Relaxed point defects in Ba3Sr9Bi4Br8I4 (C2/m)

Each is one defect in a periodic cell, named by the atoms that it adds and removes. Nearby atoms may have rearranged, and its site needn't be the most stable one. Unless it was free, the lattice is the bulk crystal's, which may come from another functional.

One interstitial H atom (Ba9Bi12Br24HI12Sr27, charge +1), loosely relaxed in r2SCAN:
85
Lattice="8.1784 -14.0515 -0.0422 8.1784 14.0515 -0.0422 -5.5313 0 15.3686" pbc="T T T"
H 13.66 -0.004 0.285
Br 5.598 -9.385 1.935
Br 9.51 -7.072 1.925
Br 9.485 -2.295 1.907
Br 5.577 -0.001 1.949
Br 9.486 2.292 1.907
Br 9.511 7.069 1.926
Br 5.598 9.381 1.936
Bi 5.454 -4.691 2.024
Br 1.328 -2.408 1.956
Br 1.329 2.406 1.956
Bi 5.454 4.689 2.025
Bi 13.601 -0.002 2.151
Sr 10.588 -0.002 3.714
Sr 6.999 -11.569 3.818
Sr 6.929 -6.989 3.836
Sr 2.637 -4.719 3.768
Sr 6.863 -2.351 3.832
Sr 6.864 2.348 3.833
Sr 2.638 4.717 3.768
Sr 6.929 6.988 3.837
Sr 6.999 11.566 3.82
I 12.284 -2.267 5.569
Br -0.039 -0.001 5.632
I 12.285 2.264 5.57
I 4.076 -7.047 5.694
Br 8.223 -4.663 5.699
I 4.035 -2.344 5.696
I 4.037 2.344 5.697
Br 8.224 4.66 5.699
I 4.076 7.046 5.694
Bi 8.187 -9.325 5.765
Bi 8.101 -0.002 5.765
Bi 8.187 9.324 5.766
Sr 5.414 -9.389 7.636
Sr 9.511 -2.332 7.615
Sr 9.511 2.328 7.615
Sr 5.415 9.387 7.636
Sr 1.337 -7.055 7.681
Sr 1.32 -2.356 7.678
Sr 5.381 -0.001 7.662
Sr 1.321 2.354 7.679
Sr 1.337 7.054 7.682
Bi 2.677 -9.394 9.539
Bi 2.648 -0.002 9.545
Br 10.799 -0.002 9.533
Bi 2.677 9.393 9.54
I 6.759 -7.024 9.582
Br 2.615 -4.689 9.588
I -1.426 -2.325 9.627
I 6.765 -2.341 9.59
I -1.426 2.324 9.627
I 6.766 2.339 9.591
Br 2.615 4.688 9.589
I 6.759 7.02 9.581
Sr 3.919 -11.72 11.471
Sr 3.925 -7.037 11.454
Sr 8.217 -4.678 11.519
Sr 3.914 -2.351 11.452
Sr 3.913 2.348 11.451
Sr 8.218 4.676 11.518
Sr 3.925 7.036 11.453
Sr 3.919 11.717 11.472
Sr 0.033 0 11.574
Bi 5.371 -4.687 13.249
Bi 5.372 4.685 13.249
Br 5.244 -9.374 13.335
Br 1.321 -7.089 13.347
Bi -2.805 -0.002 13.309
Br 1.322 7.087 13.349
Br 5.245 9.371 13.335
Br 9.49 -2.374 13.364
Br 1.327 -2.296 13.355
Br 5.266 -0.003 13.376
Br 1.328 2.294 13.355
Br 9.489 2.37 13.363
Ba 6.729 -7.039 15.289
Ba 2.636 -4.712 15.309
Ba 6.698 -2.395 15.287
Ba -1.416 -2.345 15.335
Ba -1.415 2.341 15.335
Ba 6.699 2.387 15.286
Ba 2.635 4.709 15.311
Ba 6.732 7.038 15.292
Ba -5.457 -0.001 15.366

One interstitial H atom (Ba9Bi12Br24HI12Sr27, charge -1), loosely relaxed in r2SCAN:
85
Lattice="8.1784 -14.0515 -0.0422 8.1784 14.0515 -0.0422 -5.5313 0 15.3686" pbc="T T T"
Ba 12.135 -6.794 0.107
Ba 8.455 -4.686 0.104
Ba 12.137 -2.576 0.106
H 10.892 -4.685 0.93
Br 9.302 -7.408 1.885
Br 9.302 -1.961 1.883
Br 9.493 2.36 1.933
Br 9.569 7.052 1.936
Br 5.929 9.366 1.95
Br 5.524 -9.414 1.96
Bi 5.508 -4.685 2.019
Br 1.389 -2.371 1.977
Br 5.523 0.046 1.96
Bi 13.604 -0.045 1.973
Br 1.314 2.322 1.976
Bi 5.427 4.727 2.015
Sr 2.648 -4.684 3.735
Sr 10.779 0.056 3.723
Sr 6.885 -11.731 3.784
Sr 6.867 -7.059 3.832
Sr 6.866 -2.308 3.83
Sr 6.886 2.361 3.785
Sr 2.601 4.625 3.766
Sr 6.963 7.005 3.826
Sr 6.961 11.729 3.827
I 12.248 -2.33 5.63
Bi 8.143 -9.398 5.745
I 4.055 -7.023 5.713
Br 8.216 -4.685 5.693
I 4.051 -2.336 5.707
Br 0.036 0.006 5.749
Bi 8.144 0.028 5.746
I 4.065 2.338 5.71
I 12.241 2.35 5.662
Br 8.217 4.676 5.707
I 4.073 7.009 5.673
Bi 8.188 9.367 5.743
Sr 9.509 -2.336 7.6
Sr 9.491 2.34 7.63
Sr 1.332 7.017 7.642
Sr 5.427 9.366 7.618
Sr 5.416 -9.376 7.657
Sr 1.325 -7.016 7.683
Sr 1.325 -2.353 7.682
Sr 5.417 0.009 7.658
Sr 1.311 2.342 7.673
Bi 2.66 -9.381 9.539
Br 2.566 -4.684 9.542
I 6.791 -2.321 9.55
Bi 2.659 0.013 9.538
Br 10.795 0 9.543
Bi 2.69 9.367 9.511
I 6.791 -7.047 9.551
I -1.422 -2.332 9.629
I -1.424 2.32 9.645
I 6.757 2.361 9.607
Br 2.616 4.683 9.583
I 6.753 7.009 9.586
Sr 3.914 -11.702 11.491
Sr 3.926 -7.04 11.458
Sr 8.229 -4.684 11.496
Sr 3.924 -2.327 11.458
Sr 3.914 2.333 11.491
Sr 3.909 7.035 11.478
Sr 3.91 11.699 11.478
Sr 0.047 -0.012 11.595
Sr 8.227 4.695 11.554
Bi 5.399 -4.684 13.026
Br 5.186 -9.354 13.341
Br 9.511 -2.441 13.317
Bi -2.806 -0.004 13.308
Br 5.188 -0.013 13.339
Br 9.485 2.367 13.321
Bi 5.373 4.688 13.266
Br 5.276 9.366 13.333
Br 1.367 -7.091 13.371
Br 1.366 -2.277 13.371
Br 1.305 2.316 13.361
Br 1.331 7.123 13.358
Ba -1.36 -7.028 15.332
Ba -1.361 -2.341 15.331
Ba 6.689 2.267 15.28
Ba -1.49 2.415 15.322
Ba 2.609 4.757 15.308
Ba 2.609 13.977 15.31

One interstitial H atom (Ba9Bi12Br24HI12Sr27, atomic moments summing to 0.6 μB), loosely relaxed in r2SCAN:
85
Lattice="8.1784 -14.0515 -0.0422 8.1784 14.0515 -0.0422 -5.5313 0 15.3686" pbc="T T T"
Ba 4.11 -7.064 -0.013
Ba 8.195 -4.661 -0.039
Ba 4.058 -2.343 -0.017
Ba 4.057 2.34 -0.016
Ba 8.195 4.658 -0.038
Ba 4.109 7.06 -0.013
Br 5.612 -9.396 1.943
Br 9.514 -7.064 1.929
Br 9.502 -2.267 1.918
Br 9.502 2.265 1.918
Br 9.515 7.06 1.93
Br 5.611 9.393 1.944
Bi 5.454 -4.685 2.026
Br 1.3 -2.401 1.962
Br 5.564 -0.002 1.953
Br 1.299 2.398 1.962
Bi 5.454 4.683 2.026
Bi 13.606 -0.002 2.207
Sr 10.689 -0.001 3.749
Sr 6.95 -11.641 3.843
Sr 6.92 -7.018 3.822
Sr 2.614 -4.695 3.756
Sr 6.898 -2.337 3.825
Sr 6.898 2.335 3.825
Sr 2.614 4.692 3.756
Sr 6.92 7.016 3.822
Sr 6.951 11.639 3.844
I 12.246 -2.328 5.646
I 12.244 2.329 5.644
I 4.075 -7.023 5.695
Br 8.215 -4.679 5.7
I 4.054 -2.346 5.694
Br 0.042 -0.001 5.733
I 4.055 2.345 5.695
Br 8.216 4.676 5.699
I 4.074 7.023 5.695
Bi 8.174 -9.346 5.761
Bi 8.127 -0.002 5.772
Bi 8.174 9.343 5.761
Sr 5.414 -9.37 7.644
Sr 9.502 -2.341 7.632
Sr 9.502 2.338 7.632
Sr 5.415 9.368 7.644
Sr 1.336 -7.038 7.673
Sr 1.322 -2.344 7.669
Sr 5.394 -0.001 7.66
Sr 1.322 2.341 7.669
Sr 1.336 7.035 7.674
Bi 2.678 -9.368 9.545
Bi 2.646 -0.001 9.548
Br 10.794 -0.001 9.543
Bi 2.679 9.365 9.545
I 6.76 -7.021 9.583
Br 2.615 -4.688 9.59
I -1.418 -2.336 9.628
I 6.757 -2.35 9.597
I -1.418 2.334 9.629
I 6.759 2.347 9.597
Br 2.614 4.686 9.59
I 6.76 7.016 9.581
Sr 3.934 -11.701 11.468
Sr 3.932 -7.02 11.478
Sr 8.221 -4.706 11.521
Sr 3.897 -2.348 11.463
Sr 3.897 2.346 11.463
Sr 8.22 4.703 11.52
Sr 3.933 7.017 11.478
Sr 3.935 11.698 11.469
Sr 0.015 -0.001 11.589
Br 5.264 -9.348 13.341
Bi 5.389 -4.657 13.267
Br 9.565 -2.502 13.318
Bi -2.84 -0.001 13.321
Br 5.121 -0.001 13.325
Br 9.564 2.498 13.317
Bi 5.389 4.654 13.267
Br 5.266 9.345 13.34
Br 1.33 -7.055 13.358
Br 1.296 -2.299 13.363
Br 1.296 2.298 13.363
Br 1.33 7.054 13.359
H 8.113 -0.001 15.155
Ba 10.719 -0.001 15.248
Ba 6.786 -2.247 15.252
Ba 6.786 2.243 15.251
